Relaxed surfaces of Os6Sc6Ti2Sb2BaSr (Pmm2)

Miller indices refer to the conventional cell with roughly a = 4.5 Å, b = 4.5 Å, c = 18.8 Å. A slab's termination, or an adsorbate's site, needn't be the most stable one. Unless it was free, the lattice is the bulk crystal's, which may come from another functional.

A (001) slab (1 Ba, 6 Os, 2 Sb, 6 Sc, 1 Sr and 2 Ti atoms), relaxed in r2SCAN with the first 10 atoms held:
18
Lattice="4.5139 0 0 0 4.5144 0 0 0 31.5456" pbc="T T F"
Os 0 0 12.501
Os 2.257 2.257 12.546
Ti 2.257 0 14.099
Sc 0 2.257 14.085
Os 0 0 15.636
Os 2.257 2.257 15.646
Sc 2.257 0 17.199
Ti 0 2.257 17.187
Os 0 0 18.736
Os 2.257 2.257 18.776
Sr 0 0 7.926
Sb 2.257 2.257 8.774
Sc 2.257 0 10.995
Sc 0 2.257 10.981
Sc 2.257 0 20.303
Sc 0 2.257 20.29
Sb 0 0 22.429
Ba 2.257 2.257 23.664

A (112) slab (4 Ba, 24 Os, 8 Sb, 24 Sc, 4 Sr and 8 Ti atoms), relaxed in r2SCAN with the first 28 atoms held:
72
Lattice="6.384 0 0 -0.0006 19.7406 0 0 0 26.8907" pbc="T T F"
Sb 0.001 4.397 11.124
Ba 3.193 5.509 11.504
Sc 1.597 1.821 11.931
Sc 4.789 1.833 11.935
Sc 1.596 11.73 11.944
Sc 4.788 11.717 11.939
Os 0 16.647 11.937
Os 3.192 16.638 11.934
Sr 0.001 8.285 12.453
Sb 3.193 9.06 12.718
Ti 1.596 14.667 12.948
Sc 4.788 14.654 12.943
Os 0 19.609 12.95
Os 3.192 19.571 12.937
Os 0.001 12.639 13.941
Ti 4.788 17.589 13.946
Os 3.193 12.681 13.956
Sc 1.596 17.601 13.95
Sb 3.193 3.364 14.145
Ba 0.001 4.476 14.525
Sc 1.597 0.801 14.955
Sc 4.789 0.789 14.951
Sc 1.597 10.685 14.96
Sc 4.789 10.698 14.964
Os 0.001 15.605 14.955
Os 3.193 15.615 14.958
Sr 3.193 7.253 15.474
Sb 0.001 8.028 15.738
Sc 1.597 19.193 7.936
Sb 3.188 5.242 8.022
Os 3.543 15.088 8.124
Os 6.041 15.095 8.131
Ti 4.8 19.436 8.119
Ba 6.377 6.483 8.155
Sc 1.58 13.038 8.737
Sc 1.625 2.739 8.915
Sc 4.844 12.765 8.935
Os 3.394 17.527 8.936
Os 6.187 17.518 8.933
Sc 4.763 2.791 8.993
Sr 3.174 9.254 9.4
Sb 6.373 10.074 9.442
Os 0.011 0.782 9.799
Os 3.184 0.819 9.834
Sc 1.608 15.72 9.961
Ti 4.783 15.602 10.187
Os 3.175 13.65 10.887
Os 0.026 13.703 10.915
Ti 1.594 18.602 10.975
Sc 4.792 18.628 11.02
Sc 1.592 13.625 15.875
Ti 4.791 13.656 15.929
Os 6.366 18.549 15.978
Os 3.215 18.595 16.004
Ti 1.606 16.641 16.713
Sc 4.779 16.539 16.929
Os 3.198 11.682 17.055
Os 6.369 11.727 17.094
Sb 6.366 2.312 17.461
Ba 3.188 3.467 17.694
Sc 1.606 9.743 17.909
Os 3.021 14.712 17.944
Sc 4.759 9.781 17.972
Os 0.175 14.727 17.953
Sc 1.57 19.47 17.965
Sc 4.824 19.22 18.15
Sr 6.381 6.206 18.574
Sb 3.188 7.175 18.798
Ti 1.582 12.849 18.776
Os 0.344 17.144 18.766
Os 2.843 17.155 18.772
Sc 4.787 13.044 18.97

A (113) slab (4 Ba, 24 Os, 8 Sb, 24 Sc, 4 Sr and 8 Ti atoms), relaxed in r2SCAN with the first 23 atoms held:
72
Lattice="6.384 0 0 3.1911 20.9913 0 0 0 27.1841" pbc="T T F"
Sr 6.385 6.821 11.482
Sb 3.193 7.55 11.856
Os 3.192 15.161 12.171
Os 6.384 15.17 12.175
Sb 3.193 1.708 12.448
Sc 4.788 13.053 12.884
Ti 7.98 13.065 12.89
Sc 4.788 20.046 12.881
Sc 7.98 20.034 12.875
Ba 6.385 2.754 12.984
Os 6.385 10.915 13.581
Os 3.193 10.955 13.602
Os 3.192 17.92 13.585
Os 6.384 17.955 13.603
Sr 3.193 5.365 14.323
Sc 1.597 8.835 14.308
Sc 4.789 8.847 14.315
Ti 4.788 15.813 14.298
Sc 7.98 15.824 14.304
Sb 6.385 6.093 14.696
Os 3.193 13.713 15.016
Os 6.385 13.705 15.011
Sb 6.385 0.252 15.289
Os 3.549 14.256 8.146
Os 6.06 14.287 8.151
Sc 7.945 12.202 8.348
Sc 4.734 11.915 8.521
Sr 3.175 8.632 8.645
Sc 7.981 18.323 8.58
Ti 4.8 18.472 8.805
Sb 6.401 9.498 8.976
Os 6.223 16.503 9.349
Os 3.349 16.517 9.363
Sb 6.389 2.972 9.485
Ba 3.197 4.106 9.867
Sc 4.821 0.393 10.042
Sc 1.569 0.421 10.104
Sc 7.984 14.537 10.097
Ti 4.784 14.405 10.28
Os 6.394 19.326 10.633
Os 3.165 12.366 10.679
Os 6.399 12.375 10.69
Os 3.185 19.358 10.672
Sc 1.623 10.304 11.472
Sc 4.765 10.288 11.491
Ti 7.974 17.249 11.5
Sc 4.792 17.265 11.554
Sc 7.979 11.614 15.648
Ti 4.798 11.624 15.715
Sc 4.756 18.568 15.743
Sc 7.999 18.582 15.719
Ba 3.191 1.264 16.042
Os 3.202 9.499 16.501
Os 6.37 9.536 16.543
Os 3.22 16.497 16.504
Os 6.376 16.496 16.503
Ti 7.99 14.434 16.923
Sc 1.616 7.508 17.133
Sc 4.763 7.478 17.104
Sc 4.789 14.36 17.078
Sr 6.386 3.96 17.262
Sb 3.192 4.816 17.618
Os 3.153 12.335 17.8
Os 6.432 12.358 17.817
Sb 6.351 19.269 18.227
Ti 7.969 10.52 18.378
Sc 4.789 10.454 18.624
Sc 8.064 16.929 18.677
Ba 3.192 20.43 18.783
Sc 4.837 16.623 18.892
Os 2.855 14.593 19.043
Os 6.721 14.591 19.034
